Relaxed crystal structures

RbYCdTe3 (Cmcm), relaxed in r2SCAN+rVV10:
{"group": "Cmcm", "cell": {"a": 4.484, "b": 15.999, "c": 11.755}, "sites": [["Rb", "4c", 0, 0.7517, 0.25], ["Y", "4a", 0, 0, 0], ["Cd", "4c", 0, 0.4609, 0.25], ["Te", "8f", 0, 0.3697, 0.048], ["Te", "4c", 0, 0.071, 0.25]]}

RbAgHfTe3 (P21/m), relaxed in r2SCAN+rVV10:
{"group": "P2_1/m", "cell": {"a": 8.945, "b": 4.213, "c": 11.28, "beta": 116.21}, "sites": [["Rb", "2e", 0.467, 0.75, 0.7098], ["Hf", "2e", 0.9705, 0.25, 0.1652], ["Ag", "2e", 0.972, 0.75, 0.4002], ["Te", "2e", 0.174, 0.75, 0.1265], ["Te", "2e", 0.2009, 0.25, 0.4347], ["Te", "2e", 0.7336, 0.75, 0.1376]]}

CsAgHfTe3 (P21/m), relaxed in r2SCAN+rVV10:
{"group": "P2_1/m", "cell": {"a": 9.506, "b": 4.232, "c": 11.289, "beta": 117.1}, "sites": [["Cs", "2e", 0.4721, 0.75, 0.7234], ["Hf", "2e", 0.9699, 0.25, 0.1632], ["Ag", "2e", 0.9726, 0.75, 0.4002], ["Te", "2e", 0.1633, 0.75, 0.1297], ["Te", "2e", 0.1879, 0.25, 0.435], ["Te", "2e", 0.7461, 0.75, 0.1338]]}

RbCuHfTe3 (P21/m), relaxed in r2SCAN+rVV10:
{"group": "P2_1/m", "cell": {"a": 8.988, "b": 4.137, "c": 10.981, "beta": 115.03}, "sites": [["Rb", "2e", 0.473, 0.75, 0.7044], ["Hf", "2e", 0.9709, 0.25, 0.169], ["Cu", "2e", 0.981, 0.75, 0.3973], ["Te", "2e", 0.1764, 0.75, 0.1286], ["Te", "2e", 0.1788, 0.25, 0.4443], ["Te", "2e", 0.7431, 0.75, 0.1557]]}

RbLiHfTe3 (P21/m), relaxed in r2SCAN+rVV10:
{"group": "P2_1/m", "cell": {"a": 8.735, "b": 4.226, "c": 11.432, "beta": 114.59}, "sites": [["Rb", "2e", 0.4639, 0.75, 0.6911], ["Hf", "2e", 0.9702, 0.25, 0.1585], ["Li", "2e", 0.9722, 0.75, 0.3991], ["Te", "2e", 0.1827, 0.75, 0.1242], ["Te", "2e", 0.179, 0.25, 0.4259], ["Te", "2e", 0.7398, 0.75, 0.1495]]}

RbAgZrTe3 (P21/m), relaxed in r2SCAN+rVV10:
{"group": "P2_1/m", "cell": {"a": 9.005, "b": 4.238, "c": 11.274, "beta": 116.45}, "sites": [["Rb", "2e", 0.47, 0.75, 0.7134], ["Zr", "2e", 0.9687, 0.25, 0.1662], ["Ag", "2e", 0.9739, 0.75, 0.3992], ["Te", "2e", 0.1738, 0.75, 0.1284], ["Te", "2e", 0.2013, 0.25, 0.4381], ["Te", "2e", 0.7308, 0.75, 0.1374]]}

RbAgTiTe3 (P21/m), relaxed in r2SCAN+rVV10:
{"group": "P2_1/m", "cell": {"a": 8.962, "b": 4.103, "c": 11.024, "beta": 116.61}, "sites": [["Rb", "2e", 0.4729, 0.75, 0.7186], ["Ti", "2e", 0.9667, 0.25, 0.165], ["Ag", "2e", 0.9656, 0.75, 0.3974], ["Te", "2e", 0.1588, 0.75, 0.1226], ["Te", "2e", 0.1984, 0.25, 0.4288], ["Te", "2e", 0.7349, 0.75, 0.129]]}

RbCuTiTe3 (P21/m), relaxed in r2SCAN+rVV10:
{"group": "P2_1/m", "cell": {"a": 9.302, "b": 4.027, "c": 10.662, "beta": 117.99}, "sites": [["Rb", "2e", 0.4808, 0.75, 0.7327], ["Ti", "2e", 0.9667, 0.25, 0.167], ["Cu", "2e", 0.9809, 0.75, 0.4021], ["Te", "2e", 0.1607, 0.75, 0.1331], ["Te", "2e", 0.1783, 0.25, 0.4467], ["Te", "2e", 0.749, 0.75, 0.1426]]}

RbAuTiTe3 (P21/m), relaxed in r2SCAN+rVV10:
{"group": "P2_1/m", "cell": {"a": 8.948, "b": 4.07, "c": 10.888, "beta": 115.97}, "sites": [["Rb", "2e", 0.4737, 0.75, 0.7177], ["Ti", "2e", 0.967, 0.25, 0.1697], ["Au", "2e", 0.9625, 0.75, 0.3922], ["Te", "2e", 0.1584, 0.75, 0.1219], ["Te", "2e", 0.2003, 0.25, 0.4312], ["Te", "2e", 0.7326, 0.75, 0.1301]]}

RbAuHfTe3 (P21/m), relaxed in r2SCAN+rVV10:
{"group": "P2_1/m", "cell": {"a": 8.955, "b": 4.177, "c": 11.106, "beta": 115.54}, "sites": [["Rb", "2e", 0.4721, 0.75, 0.7125], ["Hf", "2e", 0.9712, 0.25, 0.1716], ["Au", "2e", 0.9729, 0.75, 0.3914], ["Te", "2e", 0.1713, 0.75, 0.125], ["Te", "2e", 0.2047, 0.25, 0.4403], ["Te", "2e", 0.73, 0.75, 0.1379]]}

RbAuZrTe3 (P21/m), relaxed in r2SCAN+rVV10:
{"group": "P2_1/m", "cell": {"a": 8.994, "b": 4.203, "c": 11.133, "beta": 115.7}, "sites": [["Rb", "2e", 0.4746, 0.75, 0.7138], ["Zr", "2e", 0.9693, 0.25, 0.1719], ["Au", "2e", 0.9742, 0.75, 0.3898], ["Te", "2e", 0.1718, 0.75, 0.1265], ["Te", "2e", 0.2034, 0.25, 0.4427], ["Te", "2e", 0.7272, 0.75, 0.1383]]}

RbAuHfTe3 (P-1), relaxed in r2SCAN+rVV10:
{"group": "P-1", "cell": {"a": 8.859, "b": 4.192, "c": 11.16, "alpha": 90.16, "beta": 114.96, "gamma": 89.48}, "sites": [["Rb", "2i", 0.4709, 0.7641, 0.7061], ["Hf", "2i", 0.9683, 0.2517, 0.169], ["Au", "2i", 0.9615, 0.8162, 0.3826], ["Te", "2i", 0.1721, 0.7452, 0.1247], ["Te", "2i", 0.1971, 0.2937, 0.4371], ["Te", "2i", 0.7238, 0.7486, 0.1347]]}
